Relaxed structures: amorphous SiO2/HfO2 with an oxide layer of 50% Po and 50% Ra

Each slab has the added oxide between SiO2 below and HfO2 above. Learned potentials melted, quenched and relaxed it. DFT then relaxed only its middle, for up to 12 steps.

A slab (Hf24O108Po4Ra4Si24), relaxed in r2SCAN:
164
Lattice="10.5 0 0 0 10.5 0 0 0 30" pbc="T T F"
O 7.487 4.775 5.322
O 4.785 4.361 5.431
O 6.222 2.207 5.594
O 2.153 3.563 5.791
O 9.976 4.324 5.756
O 9.567 6.902 5.787
Si 6.265 3.812 5.88
O 1.538 8.068 6.007
O 0.274 1.742 6.081
Si 8.825 5.439 6.085
O 8.296 1.01 6.248
O 9.984 9.557 6.176
O 6.051 10.086 6.154
Si 0.625 3.317 6.325
Si 3.409 4.463 6.314
O 2.889 5.972 6.336
O 4.306 8.141 6.411
Si 10.488 8.053 6.525
Si 6.728 1.001 6.578
Si 9.77 0.587 6.669
Si 2.859 7.511 6.776
Si 5.507 8.925 7.157
O 6.395 3.799 7.501
O 8.242 5.737 7.572
O 6.797 7.999 7.595
O 3.838 4.085 7.848
O 0.604 3.731 7.88
O 6.477 1.127 8.206
O 0.049 7.833 8.177
O 9.853 0.628 8.276
Si 7.15 6.618 8.389
O 2.609 7.785 8.36
Si 5.287 4.387 8.51
O 4.895 9.647 8.476
O 5.663 5.964 8.576
O 1.388 10.13 8.836
Si 1.347 8.524 8.989
Si 5.606 0.329 9.283
Si 0.984 3.38 9.456
Si 0.153 0.453 9.63
O 2.503 2.873 9.836
O 7.726 6.894 9.885
O 4.502 1.243 9.983
O 0.191 2.076 10.031
O 5.323 3.804 10.015
O 0.609 4.668 10.374
O 6.491 10.077 10.395
O 1.706 8.375 10.578
Si 3.196 1.734 10.762
O 10.058 10.207 10.896
O 2.226 0.457 11.058
Si 7.251 6.708 11.426
O 4.154 9.244 11.514
Si 2.559 9.422 11.512
Si 5.651 4.012 11.601
O 6.709 5.221 11.665
Si 5.769 9.411 11.69
O 6.221 7.873 11.859
Si 0.81 5.037 11.978
O 6.217 2.619 12.198
O 3.539 2.148 12.294
O 1.406 6.45 12.34
O 1.734 3.831 12.546
O 4.349 4.547 12.452
O 8.461 6.858 12.485
Po 10.469 8.377 12.668
Ra 10.103 1.788 12.764
O 9.878 4.761 12.758
O 6.155 10.421 12.857
O 1.943 9.155 12.984
Si 3.23 3.533 13.113
Si 6.397 1.467 13.393
Si 9.102 5.873 13.719
O 7.877 1.643 13.918
O 9.867 9.753 13.97
O 10.13 7.023 14.294
O 5.288 1.591 14.566
O 3.24 3.661 14.691
Ra 3.237 7.006 14.66
O 8.117 5.345 14.803
O 5.435 8.795 15.19
O 0.437 3.308 15.598
Po 1.083 0.053 15.653
O 1.731 8.749 15.892
Po 4.84 0.016 15.961
Ra 8.159 8.672 16.074
Ra 8.213 2.987 16.187
Po 2.104 3.549 16.606
O 9.946 0.257 16.806
O 6.596 0.453 16.839
O 2.643 0.849 16.82
O 2.643 5.531 16.768
O 0.99 4.423 18.513
O 8.132 7.018 18.516
O 4.611 9.795 18.539
O 1.088 1.813 18.635
O 4.636 1.777 18.611
O 8.161 1.78 18.621
O 8.109 4.529 18.62
O 4.69 7.028 18.552
O 4.705 4.547 18.655
O 1.055 6.953 18.686
O 8.146 9.749 18.68
O 1.148 9.796 18.754
Hf 2.849 0.618 18.943
Hf 6.399 0.617 18.946
Hf 2.919 5.901 18.851
Hf 9.909 0.554 18.951
Hf 6.359 5.849 19.056
Hf 9.859 5.873 19.051
Hf 4.618 3.178 20.137
Hf 4.62 8.477 20.103
Hf 1.104 3.176 20.168
Hf 8.137 3.161 20.17
Hf 1.134 8.416 20.175
Hf 8.121 8.442 20.18
O 2.91 7.348 20.321
O 2.862 2.084 20.391
O 6.388 2.095 20.395
O 9.867 2.06 20.435
O 6.38 7.311 20.423
O 2.817 4.624 20.51
O 9.823 7.292 20.46
O 6.396 4.613 20.633
O 9.882 4.605 20.611
O 2.934 9.846 20.608
O 6.35 9.841 20.582
O 9.856 9.816 20.624
O 1.121 3.453 22.286
O 4.623 3.45 22.285
O 8.118 3.452 22.284
O 1.125 8.703 22.291
O 4.619 8.701 22.284
O 8.12 8.701 22.287
O 1.121 0.731 22.483
O 4.619 0.729 22.483
O 8.12 0.728 22.481
O 1.121 5.981 22.481
O 4.621 5.979 22.479
O 8.121 5.98 22.481
Hf 2.871 4.867 22.767
Hf 6.37 4.867 22.767
Hf 9.87 4.868 22.768
Hf 2.87 10.116 22.772
Hf 6.368 10.117 22.769
Hf 9.87 10.118 22.771
Hf 1.121 2.204 23.871
Hf 4.62 2.204 23.872
Hf 8.119 2.204 23.869
Hf 1.123 7.452 23.873
Hf 4.621 7.453 23.869
Hf 8.121 7.453 23.872
O 2.872 3.499 24.243
O 6.37 3.501 24.245
O 9.867 3.5 24.242
O 2.874 8.748 24.249
O 6.368 8.75 24.244
O 9.87 8.749 24.247
O 2.869 1.057 24.298
O 6.371 1.058 24.294
O 9.87 1.059 24.296
O 2.872 6.306 24.294
O 6.371 6.308 24.293
O 9.872 6.307 24.295

A slab (Hf24O108Po4Ra4Si24), relaxed in r2SCAN:
164
Lattice="10.5 0 0 0 10.5 0 0 0 30" pbc="T T F"
O 8.751 1.072 5.292
O 0.899 1.515 5.409
O 9.747 3.645 5.5
O 7.981 8.925 5.57
O 6.188 0.344 5.77
O 3.649 1.097 5.824
O 9.071 6.394 5.776
Si 9.928 2.061 5.88
Si 7.746 10.481 6.009
O 7.373 4.471 6.148
Si 8.949 4.845 6.281
Si 2.13 1.106 6.407
Si 8.864 7.868 6.451
O 10.311 8.581 6.53
Si 5.07 1.144 6.622
O 5.533 2.681 6.788
O 1.906 10.106 6.984
Si 6.373 3.944 7.299
O 9.815 1.931 7.509
O 2.064 2.247 7.541
O 8.029 0.079 7.615
O 5.334 5.141 7.64
Si 0.784 9.171 7.667
O 9.45 4.824 7.838
O 8.181 7.773 7.936
O 4.922 0.519 8.122
Si 9.256 0.728 8.448
O 1.421 7.861 8.353
O 7.304 3.575 8.593
O 10.433 10.126 8.679
O 3.167 4.187 8.789
Si 4.35 5.271 8.908
Si 2.384 2.801 9.004
O 3.718 6.763 8.988
Si 8.526 4.497 9.113
Si 2.158 7.019 9.484
Si 7.937 7.418 9.478
O 7.84 5.829 9.645
Si 4.661 0.72 9.698
O 3.492 1.851 9.759
O 1.224 5.697 9.786
O 8.713 1.261 9.888
O 1.177 3.047 10.011
O 6.508 7.8 10.129
O 6.176 0.911 10.246
O 9.476 4.109 10.34
O 5.146 5.402 10.342
O 9.184 7.922 10.382
O 4.105 9.956 10.528
Si 0.564 4.436 10.57
O 2.157 7.93 10.78
Si 7.594 0.833 11.025
Si 5.689 6.752 11.131
O 8.226 9.956 11.642
Si 9.244 8.718 11.815
O 4.722 7.798 11.906
Si 4.308 9.376 12.036
O 0.612 4.722 12.147
O 0.278 9.065 12.189
O 6.552 6.091 12.335
Si 1.717 8.3 12.281
O 7.244 1.696 12.361
O 4.68 2.368 12.812
O 2.865 9.324 12.812
Po 8.432 5.72 12.898
O 5.359 10.303 12.864
O 8.729 7.716 13.002
O 3.03 4.536 13.069
O 1.697 6.923 13.108
Si 5.869 1.349 13.27
Si 1.621 5.296 13.35
Si 3.772 3.272 13.871
O 2.742 2.39 14.687
O 0.946 5.057 14.749
O 7.979 5.489 14.728
O 6.222 1.464 14.827
O 4.888 4.102 14.759
Po 0.342 2.53 15.632
O 0.544 0.607 16.019
Po 6.326 3.442 16.088
Po 6.423 7.366 16.143
O 8.95 2.801 16.541
Ra 3.192 0.311 16.668
Ra 3.113 5.501 16.833
O 6.004 5.46 16.776
Ra 9.852 5.744 16.886
Ra 8.623 0.116 17.081
O 4.894 2.736 17.244
O 1.39 3.179 17.224
O 8.083 7.826 17.163
O 4.915 8.106 17.183
O 1.334 7.457 17.356
O 3.117 9.311 18.998
O 10.001 9.297 19.01
O 3.103 1.529 19.094
O 6.792 1.518 19.07
O 10.066 1.542 19.124
O 6.693 4.017 19.071
O 3.152 4.051 19.107
O 10.075 4.087 19.114
O 6.649 9.338 19.087
O 3.229 6.768 19.183
O 6.592 6.822 19.228
Hf 1.354 8.029 19.224
O 9.978 6.794 19.252
Hf 1.354 2.879 19.387
Hf 4.901 2.87 19.413
Hf 4.875 8.12 19.438
Hf 8.303 8.082 19.539
Hf 8.397 2.886 19.555
Hf 3.075 0.17 20.624
Hf 6.622 0.213 20.643
Hf 10.139 0.165 20.646
Hf 6.612 5.442 20.68
Hf 10.138 5.441 20.724
Hf 3.132 5.45 20.695
O 1.348 9.577 20.78
O 1.375 4.296 20.861
O 4.898 4.312 20.871
O 4.849 9.588 20.86
O 8.366 9.578 20.938
O 4.915 1.611 21.039
O 8.366 4.319 20.978
O 1.376 6.821 21.045
O 1.361 1.606 21.065
O 8.371 1.617 21.135
O 4.869 6.857 21.137
O 8.328 6.845 21.165
O 3.117 0.454 22.787
O 6.621 0.453 22.787
O 10.116 0.459 22.789
O 3.115 5.702 22.791
O 6.617 5.704 22.789
O 10.124 5.71 22.794
O 3.118 2.98 22.984
O 6.62 2.98 22.983
O 10.119 2.987 22.98
O 3.119 8.229 22.985
O 6.62 8.23 22.984
O 10.12 8.236 22.983
Hf 1.367 1.869 23.269
Hf 4.868 1.867 23.271
Hf 8.37 1.868 23.273
Hf 1.369 7.117 23.278
Hf 4.869 7.116 23.274
Hf 8.371 7.119 23.273
Hf 3.118 4.452 24.375
Hf 6.62 4.451 24.372
Hf 10.12 4.453 24.375
Hf 3.12 9.703 24.371
Hf 6.621 9.703 24.372
Hf 10.12 9.706 24.373
O 1.367 0.498 24.742
O 4.869 0.495 24.744
O 8.367 0.496 24.747
O 4.867 5.745 24.747
O 8.366 5.745 24.744
O 1.367 3.304 24.798
O 4.869 3.304 24.797
O 8.371 3.304 24.8
O 1.369 5.747 24.754
O 1.369 8.557 24.801
O 4.87 8.555 24.798
O 8.371 8.554 24.8

A slab (Hf24O108Po4Ra4Si24), relaxed in r2SCAN:
164
Lattice="10.5 0 0 0 10.5 0 0 0 31" pbc="T T F"
O 8.5 3.417 5.456
O 6.526 1.433 5.974
Si 7.221 2.867 6.375
O 3.839 0.305 6.544
O 5.876 3.805 6.588
Si 9.366 3.855 6.845
Si 5.399 0.698 6.94
O 9.153 5.465 6.997
O 0.466 3.497 7.065
O 6.089 9.77 7.208
O 1.533 9.385 7.395
Si 2.679 0.043 7.691
O 8.234 2.994 7.728
O 3.312 3.668 7.688
O 7.688 7.738 7.786
O 1.906 1.447 7.923
Si 4.943 3.433 7.899
Si 1.785 3.06 7.99
O 5.182 1.82 8.131
Si 8.811 6.591 8.118
O 10.291 7.312 8.311
Si 6.584 8.789 8.375
Si 1.046 8.331 8.574
O 2.461 7.602 9.017
O 5.242 8.067 8.998
O 3.459 9.999 9.037
O 5.672 4.279 9.079
O 8.081 5.749 9.316
O 7.314 9.8 9.424
O 1.367 3.552 9.487
Si 3.756 8.474 9.569
O 0.505 9.265 9.788
Si 6.796 5.03 9.993
O 1.008 1.398 10.898
O 7.379 3.843 10.912
Si 7.851 9.973 10.941
Si 1.56 2.925 10.956
O 6.111 6.171 10.971
O 8.899 0.716 11.149
O 3.856 8.5 11.178
O 8.782 8.648 11.172
O 3.155 2.914 11.34
Si 10.408 8.684 11.256
Si 10.353 0.845 11.894
O 0.334 7.288 11.942
O 0.651 3.709 12.005
O 6.598 10.154 11.951
Po 4.522 10.203 12.172
O 0.336 9.847 12.317
Si 7.044 3.665 12.477
O 5.571 2.935 12.564
Si 6.166 6.412 12.582
Si 3.945 2.925 12.769
O 9.528 5.183 12.907
O 8.323 2.965 13.141
Si 9.932 3.539 13.139
O 6.892 7.744 13.131
O 10.356 1.725 13.24
O 6.922 5.117 13.181
O 4.702 6.368 13.26
Si 10.283 6.527 13.307
O 3.644 1.533 13.536
O 3.37 4.166 13.617
O 4.09 9.431 13.893
O 9.282 7.485 14.187
O 1.031 6.287 14.318
Si 4.258 5.288 14.38
Si 7.779 8.081 14.468
O 10.368 3.731 14.69
O 7.984 9.68 14.734
Po 2.211 0.381 14.876
O 5.357 4.507 15.234
Po 9.005 0.814 15.534
O 3.356 6.096 15.451
O 1.952 2.32 15.701
Si 1.756 6.195 15.763
O 7.145 7.434 15.813
O 0.246 10.334 15.849
Si 0.718 3.366 15.978
O 3.302 0.067 16.455
O 1.399 4.752 16.519
Po 7.165 5.026 16.466
O 1.593 7.439 16.722
O 7.146 2.961 16.819
O 10.173 2.626 16.947
Ra 4.465 8.063 17.092
Ra 4.326 2.868 17.19
O 8.454 0.556 17.433
Ra 9.617 7.957 17.393
O 5.678 5.358 17.821
O 8.799 4.989 17.858
Hf 8.565 2.675 18.273
Ra 1.791 0.295 18.845
O 4.126 1.538 19.48
O 9.95 1.655 19.483
O 4.057 9.304 19.544
O 7.164 1.382 19.613
O 3.566 4.137 19.644
O 0.193 6.642 19.619
O 3.598 6.648 19.565
O 10.244 9.303 19.613
O 7.557 3.824 19.67
O 0.199 4.131 19.796
O 7.174 6.469 19.785
O 7.129 9.318 19.779
Hf 5.312 5.506 19.954
Hf 1.883 5.423 20.118
Hf 8.976 5.412 20.065
Hf 8.771 0.091 20.173
Hf 5.465 0.168 20.17
O 1.865 1.749 21.073
Hf 3.643 2.718 21.162
Hf 0.199 8.082 21.233
Hf 3.601 8.127 21.188
Hf 0.123 2.716 21.261
Hf 7.164 2.717 21.344
Hf 7.152 7.919 21.288
O 5.326 6.91 21.42
O 5.474 4.165 21.526
O 1.914 6.856 21.486
O 8.962 6.899 21.483
O 5.427 1.596 21.629
O 1.901 9.341 21.611
O 8.846 1.55 21.668
O 1.946 4.188 21.725
O 8.905 4.168 21.736
O 5.383 9.405 21.758
O 8.878 9.376 21.774
O 0.157 3.013 23.379
O 3.654 3.006 23.38
O 7.151 3.009 23.383
O 0.155 8.263 23.38
O 3.656 8.257 23.371
O 7.155 8.261 23.376
O 0.157 0.289 23.566
O 3.657 0.284 23.574
O 7.157 0.288 23.569
O 0.154 5.54 23.577
O 3.655 5.531 23.567
O 7.157 5.536 23.57
Hf 1.902 4.421 23.862
Hf 5.405 4.417 23.861
Hf 8.906 4.423 23.864
Hf 1.905 9.671 23.858
Hf 5.407 9.671 23.858
Hf 8.907 9.672 23.858
Hf 0.157 1.756 24.96
Hf 3.656 1.754 24.964
Hf 7.157 1.754 24.964
Hf 0.156 7.01 24.965
Hf 3.656 7.005 24.955
Hf 7.156 7.007 24.959
O 1.902 3.048 25.336
O 5.401 3.05 25.34
O 8.908 3.048 25.334
O 1.908 8.3 25.331
O 5.405 8.299 25.329
O 8.905 8.302 25.332
O 1.904 0.606 25.387
O 5.409 0.608 25.385
O 8.907 0.606 25.386
O 1.908 5.859 25.388
O 5.406 5.858 25.381
O 8.903 5.86 25.393

A slab (Hf24O108Po4Ra4Si24), relaxed in r2SCAN:
164
Lattice="10.5 0 0 0 10.5 0 0 0 30" pbc="T T F"
O 1.021 2.878 5.433
O 8.848 3.365 5.413
O 9.662 0.844 5.564
O 3.728 3.622 5.599
O 1.872 5.429 5.62
O 8.555 5.945 5.643
O 8.934 8.699 5.561
O 5.6 1.878 5.901
O 6.349 4.383 5.895
Si 10.038 2.383 5.953
Si 2.183 3.877 6.029
Si 7.954 4.515 6.159
O 3.03 7.819 6.247
Si 5.149 3.364 6.347
Si 8.817 10.15 6.295
Si 9.135 7.288 6.362
O 4.617 9.996 6.416
O 7.244 10.468 6.412
O 0.26 7.228 6.54
Si 1.817 6.752 6.575
Si 5.798 0.552 6.792
Si 4.233 8.568 7.082
O 5.679 7.827 7.277
O 10.024 2.492 7.581
O 2.139 3.711 7.649
O 8.223 7.359 7.721
O 8.171 4.303 7.775
O 9.385 9.998 7.797
O 4.959 3.397 7.975
O 2.187 6.271 8.087
O 5.723 0.973 8.374
Si 6.803 7.678 8.446
Si 9.48 3.697 8.523
O 0.044 4.913 8.626
O 3.749 8.803 8.596
O 1.15 9.013 8.594
Si 1.66 4.864 8.682
O 6.881 9.248 8.964
Si 10.202 9.527 9.078
Si 5.144 3.872 9.518
Si 6.453 0.156 9.604
O 4.65 5.459 9.624
Si 2.461 8.828 9.552
O 7.019 6.889 9.835
O 9.404 8.357 9.935
O 7.653 1.158 10.039
O 9.163 3.267 10.045
O 10.463 0.25 10.092
O 6.614 3.61 10.073
O 2.303 4.742 10.179
O 2.635 7.388 10.318
O 1.762 2.066 10.354
O 4.178 3.051 10.547
Si 3.502 6.05 10.619
Si 7.777 2.646 10.682
O 2.398 9.984 10.663
Si 8.24 7.542 10.79
O 5.698 10.322 11.018
Si 1.227 0.637 11.058
Si 2.658 3.164 11.089
O 8.907 6.31 11.568
O 7.481 8.531 11.809
Po 0.139 5.321 12.023
O 3.728 6.037 12.156
O 7.797 2.684 12.274
Si 6.524 9.721 12.323
O 2.294 3.63 12.525
O 1.017 0.756 12.591
O 0.915 7.015 12.918
O 7.494 0.256 13.055
Po 2.979 8.003 13.278
O 5.419 9.3 13.473
O 10.065 4.477 13.619
Si 7.684 1.775 13.679
O 6.307 6.141 13.789
Ra 4.582 4.321 14.363
O 9.04 1.777 14.534
O 6.422 2.106 14.608
Po 0.574 2.443 14.558
O 3.757 6.945 14.702
O 1.794 8.652 14.743
Hf 10.416 7.516 14.802
O 8.684 6.646 14.86
Si 7.092 6.496 15.081
Po 5.886 9.788 15.496
O 2.491 3.105 15.649
O 9.722 9.152 15.553
O 1.169 0.9 15.867
O 6.649 7.968 15.923
O 0.998 6.413 15.96
O 4.057 9.477 16.017
O 10.371 3.497 16.167
O 6.767 5.607 16.432
Hf 2.904 7.51 16.558
O 3.202 5.584 16.935
Hf 1.363 4.641 16.978
Hf 0.223 10.056 16.957
Hf 2.754 1.711 17.221
Ra 7.775 2.864 17.35
O 1.424 8.517 17.489
O 9.301 0.494 17.909
O 4.47 1.684 18.128
Hf 7.209 6.856 18.077
O 2.021 3.147 18.217
O 8.953 7.966 18.297
O 1.794 0.339 18.442
O 3.815 7.973 18.381
O 8.296 5.275 18.658
O 0.702 5.4 18.685
O 6.502 8.684 18.854
Hf 8.111 9.953 19.187
O 6.817 0.881 19.322
Hf 2.435 9.08 19.324
Ra 3.799 4.896 19.506
Hf 10.123 6.833 19.51
O 6.143 6.349 19.727
O 6.097 3.425 19.844
Hf 5.132 1.671 20.126
O 0.967 8.121 20.069
Ra 0.734 2.289 20.345
Hf 5.162 8.111 20.392
Hf 7.529 4.698 20.51
O 4.005 9.925 20.49
O 3.579 2.719 20.824
O 8.78 3.261 20.778
O 3.661 7.01 20.839
O 8.948 9.998 20.831
O 8.787 6.416 20.87
O 5.085 1.32 22.49
O 10.332 1.317 22.471
O 5.083 4.818 22.489
O 10.333 4.812 22.474
O 5.086 8.314 22.489
O 10.333 8.318 22.473
O 2.557 1.316 22.677
O 7.804 1.313 22.674
O 2.559 4.812 22.68
O 7.804 4.814 22.668
O 2.56 8.317 22.679
O 7.805 8.313 22.665
Hf 3.675 3.064 22.976
Hf 8.922 3.064 22.953
Hf 3.676 6.565 22.973
Hf 8.923 6.564 22.952
Hf 3.674 10.067 22.972
Hf 8.921 10.063 22.951
Hf 1.081 1.313 24.061
Hf 6.34 1.312 24.072
Hf 1.085 4.811 24.062
Hf 6.34 4.813 24.069
Hf 1.084 8.315 24.06
Hf 6.342 8.311 24.067
O 5.046 3.068 24.449
O 10.29 3.063 24.427
O 5.045 6.565 24.449
O 10.291 6.565 24.427
O 5.044 10.067 24.444
O 10.289 10.069 24.426
O 2.232 3.061 24.497
O 7.488 3.065 24.485
O 2.231 6.564 24.489
O 7.489 6.564 24.483
O 2.23 10.064 24.493
O 7.488 10.058 24.486

A slab (Hf24O108Po4Ra4Si24), relaxed in r2SCAN:
164
Lattice="10.5 0 0 0 10.5 0 0 0 30" pbc="T T F"
O 0.058 4.29 5.312
O 0.013 8.662 5.304
O 9.067 2.102 5.421
O 8.322 10.027 5.383
O 1.52 6.485 5.555
O 8.272 7.332 5.578
O 2.578 8.879 5.644
O 6.614 1.457 5.702
O 2.605 4.09 5.677
O 8.034 4.657 5.774
Si 9.26 3.594 5.981
Si 1.286 8.006 6.032
Si 9.034 8.709 5.954
Si 8.101 0.973 6.057
Si 1.323 4.971 6.052
O 4.821 10.1 6.067
O 4.25 2.17 6.161
O 4.728 7.453 6.198
O 4.949 4.838 6.5
Si 3.943 8.838 6.494
Si 5.319 1.043 6.557
Si 3.852 3.66 6.59
Si 8.076 6.075 6.581
Si 5.199 6.271 7.204
O 6.773 6.34 7.465
O 9.481 3.463 7.598
O 1.049 8.034 7.645
O 9.126 8.83 7.578
O 8.233 0.871 7.68
O 1.112 4.947 7.68
O 9.29 6.03 7.663
O 5.707 0.946 8.148
O 3.523 3.583 8.15
O 3.565 8.89 8.073
Si 10.117 4.784 8.302
Si 10.39 8.672 8.581
O 4.507 6.543 8.652
Si 7.152 0.854 8.899
O 1.491 1.993 8.926
O 0.396 10.131 9.084
Si 4.083 8.003 9.299
Si 2.601 3.108 9.411
O 7.354 2.367 9.483
O 9.482 4.382 9.771
O 7.366 10.122 9.912
Si 0.699 0.963 9.969
O 10.123 7.87 9.96
Si 8.731 2.934 10.145
O 1.649 4.303 10.097
O 5.289 8.712 10.066
O 9.753 1.705 10.2
O 2.935 7.811 10.393
O 3.713 2.983 10.586
Si 6.524 9.178 11.005
O 1.443 0.767 11.36
Po 4.07 5.138 11.518
O 0.606 6.161 11.531
Si 0.111 7.671 11.5
O 7.129 7.71 11.476
O 8.098 3.19 11.616
Si 1.115 4.658 11.6
Si 2.967 8.25 12.003
O 1.315 8.512 12.184
Po 5.112 1.828 12.294
O 10.493 3.784 12.3
O 6.292 10.12 12.271
O 9.4 7.929 12.547
O 3.509 9.635 12.534
O 2.416 4.554 12.568
O 8.448 5.519 12.567
O 5.212 3.962 12.709
Si 8.942 3.999 12.746
O 3.691 6.946 12.678
Si 8.007 7.078 12.701
Hf 1.882 0.327 13.399
Po 8.356 0.948 13.399
O 3.478 1.687 13.45
O 10.392 0.747 13.711
O 6.44 2.01 13.765
O 8.845 3.03 14.022
O 7.284 7.191 14.113
O 2.066 9.184 14.908
O 6.796 4.68 15.14
O 1.72 1.297 15.246
Po 0.55 7.642 15.261
O 8.293 0.908 15.378
Si 7.353 6.159 15.518
Ra 5.211 9.046 15.487
Ra 3.149 3.773 15.684
Hf 10.237 2.001 15.781
O 8.999 6.113 15.846
Hf 6.839 2.788 15.935
O 5.665 1.162 16.048
O 0.509 3.794 15.973
O 10.291 9.136 16.242
O 1.547 6.749 16.544
O 6.419 6.957 16.491
O 8.658 3.062 16.717
Hf 1.687 10.263 16.773
Hf 9.761 4.777 17.317
O 0.354 1.133 17.468
O 5.388 3.265 17.471
O 3.485 10.489 17.471
Hf 5.524 0.806 18.023
O 2.561 2.779 18.035
O 6.076 9.495 18.03
O 1.518 9.025 18.371
O 8.169 5.023 18.515
O 3.552 5.466 18.487
O 7.288 1.522 18.625
O 0.365 5.737 18.693
Hf 2.139 7.007 18.747
O 9.887 3.234 19.039
Hf 4.119 3.665 19.118
Ra 6.054 6.985 19.133
O 3.749 8.14 19.24
O 8.658 7.611 19.35
Ra 9.197 10.009 19.272
Hf 1.169 2.475 19.393
O 4.317 1.242 19.625
Hf 7.825 3.2 19.572
Hf 3.167 9.985 19.615
Hf 9.327 6.059 20.147
O 1.516 0.64 20.171
O 5.855 3.886 20.151
O 2.345 3.8 20.404
O 1.536 7.382 20.572
O 8.105 4.603 20.996
O 8.213 1.912 21.309
O 0.438 2.419 21.676
O 3.368 10.009 21.674
O 0.17 5.627 21.817
O 8.443 6.75 21.918
O 5.026 5.964 22.034
O 8.615 9.581 21.973
O 5.931 9.339 22.115
Hf 1.82 0.788 22.315
Hf 1.534 4.133 22.279
Hf 6.518 4.446 22.3
Hf 6.96 0.684 22.383
O 5.823 2.524 22.455
Hf 1.426 7.395 22.537
O 0.968 9.364 22.651
O 2.847 2.684 22.806
Hf 7.098 7.868 23.062
Hf 9.518 2.369 23.225
O 8.151 3.864 23.347
O 2.462 5.59 23.286
Hf 9.306 5.677 23.442
Hf 4.306 9.504 23.518
O 7.028 5.94 23.749
O 3.009 7.918 23.744
Hf 9.691 9.648 23.684
O 0.339 0.92 23.836
Hf 4.316 6.177 23.849
O 8.34 0.826 23.891
Hf 4.433 2.275 23.888
O 0.114 4.058 23.868
O 10.389 7.337 23.928
O 3.111 0.567 24.048
O 5.624 0.585 24.008
O 5.395 7.89 24.282
O 4.763 4.225 24.363
O 8.157 8.626 24.455

A slab (Hf24O108Po4Ra4Si24), relaxed in r2SCAN:
164
Lattice="10.5 0 0 0 10.5 0 0 0 30" pbc="T T F"
O 4.976 3.59 5.323
O 7.311 4.863 5.375
O 5.118 6.359 5.383
O 6.064 8.851 5.435
O 5.819 0.955 5.524
O 8.697 2.614 5.629
O 8.28 0.032 5.656
O 0.345 1.408 5.702
O 3.318 1.573 5.801
Si 5.746 4.946 5.839
O 3.46 8.271 6.038
Si 4.845 2.131 6.075
O 9.864 5.05 6.132
Si 5.002 7.804 6.113
Si 6.719 10.214 6.06
Si 9.296 1.217 6.205
Si 8.514 4.124 6.187
Si 1.825 1.175 6.379
O 1.703 10.051 6.385
O 1.164 7.209 6.59
Si 2.095 8.552 6.865
Si 0.31 5.913 7.164
O 5.679 4.941 7.472
O 5.481 2.404 7.585
O 1.847 2.175 7.667
O 7.958 3.794 7.683
O 5.318 7.782 7.713
O 6.62 9.999 7.697
O 9.252 0.925 7.835
O 1.253 4.799 7.897
Si 6.4 3.652 8.156
O 9.771 6.56 8.19
O 2.117 8.838 8.463
Si 1.799 3.466 8.646
Si 5.643 9.071 8.646
O 8.858 8.914 8.864
O 4.357 10.012 8.964
Si 8.981 0.089 9.203
O 3.283 4.01 9.185
Si 9.324 7.443 9.451
Si 2.875 9.672 9.591
O 6.507 3.299 9.728
O 2.307 0.651 9.817
O 0.898 2.89 9.855
O 7.721 0.831 9.985
O 6.139 8.461 10.041
O 7.998 6.719 10.121
O 10.256 0.391 10.193
O 5.207 5.909 10.249
Si 3.764 5.066 10.363
O 0.147 7.537 10.412
Si 1.011 1.389 10.526
O 2.551 6.141 10.548
Si 7.311 2.263 10.732
Si 6.442 6.965 10.656
O 2.595 8.738 10.895
Si 1.637 7.398 11.112
O 8.703 2.97 11.229
O 3.905 4.075 11.673
Po 4.032 1.987 11.896
O 1.515 1.593 12.022
O 6.244 2.024 11.965
O 6.463 7.132 12.26
Si 8.9 3.719 12.694
O 1.378 7.229 12.681
O 10.316 4.569 12.873
O 7.549 4.524 13.011
Po 7.779 8.567 13.235
O 5.837 9.471 13.649
Po 4.372 5.857 13.681
O 3.768 1.909 13.77
O 8.862 2.539 13.827
O 8.873 7.176 14.072
Po 0.476 6.059 14.169
O 2.43 5.231 14.316
Hf 6.881 3.194 14.424
Ra 1.052 2.307 14.522
O 5.101 4.169 14.538
Si 6.25 10.205 15.036
O 6.337 1.323 15.074
O 4.762 6.963 15.174
O 7.796 9.613 15.156
O 7.499 3.844 16.103
O 0.416 4.758 16.207
O 2.012 0.75 16.434
O 5.351 9.88 16.368
O 2.009 8.507 16.606
Ra 4.137 2.281 16.808
Ra 3.113 6.284 17.114
Si 1.982 9.91 17.313
Ra 8.438 0.642 17.459
Si 5.067 9.345 17.883
Hf 7.224 4.303 18.019
Hf 10.43 4.64 18.141
O 5.113 7.809 18.164
O 3.533 9.998 18.288
O 6.232 2.545 18.353
O 9.026 3.105 18.446
O 5.6 5.328 18.367
O 8.684 5.738 18.447
O 0.759 10.064 18.408
O 6.094 10.113 18.886
O 1.028 3.259 19.046
O 0.605 6.24 19.177
O 3.781 2.933 19.42
O 3.385 6.563 19.707
O 8.788 9.82 19.726
Hf 5.341 6.526 19.967
O 7.295 4.126 20.177
Hf 5.619 2.87 20.273
Hf 0.325 9.968 20.328
Hf 8.938 6.504 20.357
O 7.229 7.504 20.353
Hf 8.858 2.861 20.516
Hf 3.538 9.996 20.513
O 2.031 0.821 20.612
Hf 2.214 2.919 20.564
O 2.009 8.721 20.649
Hf 7.079 9.896 20.646
O 7.332 1.455 20.654
Hf 1.791 6.571 20.763
O 10.087 1.298 21.026
O 9.711 4.701 21.005
O 10.15 7.995 21.019
O 4.955 8.517 20.995
O 4.836 1.04 21.051
O 5.019 4.749 21.059
O 1.903 4.704 21.31
O 3.426 2.962 22.648
O 8.677 2.958 22.647
O 3.428 6.455 22.643
O 8.676 6.46 22.643
O 3.426 9.971 22.64
O 8.674 9.97 22.639
O 0.701 2.96 22.846
O 5.952 2.957 22.837
O 0.698 6.457 22.84
O 5.95 6.453 22.844
O 0.699 9.961 22.837
O 5.948 9.956 22.84
Hf 4.833 1.207 23.129
Hf 10.083 1.21 23.131
Hf 4.833 4.704 23.134
Hf 10.085 4.707 23.135
Hf 4.839 8.205 23.13
Hf 10.086 8.21 23.127
Hf 2.17 2.958 24.234
Hf 7.416 2.954 24.229
Hf 2.171 6.457 24.226
Hf 7.421 6.454 24.228
Hf 2.17 9.962 24.224
Hf 7.421 9.959 24.226
O 3.459 1.21 24.602
O 8.708 1.206 24.604
O 3.461 4.709 24.606
O 8.709 4.709 24.603
O 1.024 8.21 24.649
O 3.463 8.211 24.596
O 8.713 8.211 24.596
O 1.017 1.207 24.658
O 6.266 1.207 24.655
O 1.02 4.711 24.66
O 6.269 4.702 24.659
O 6.274 8.205 24.655
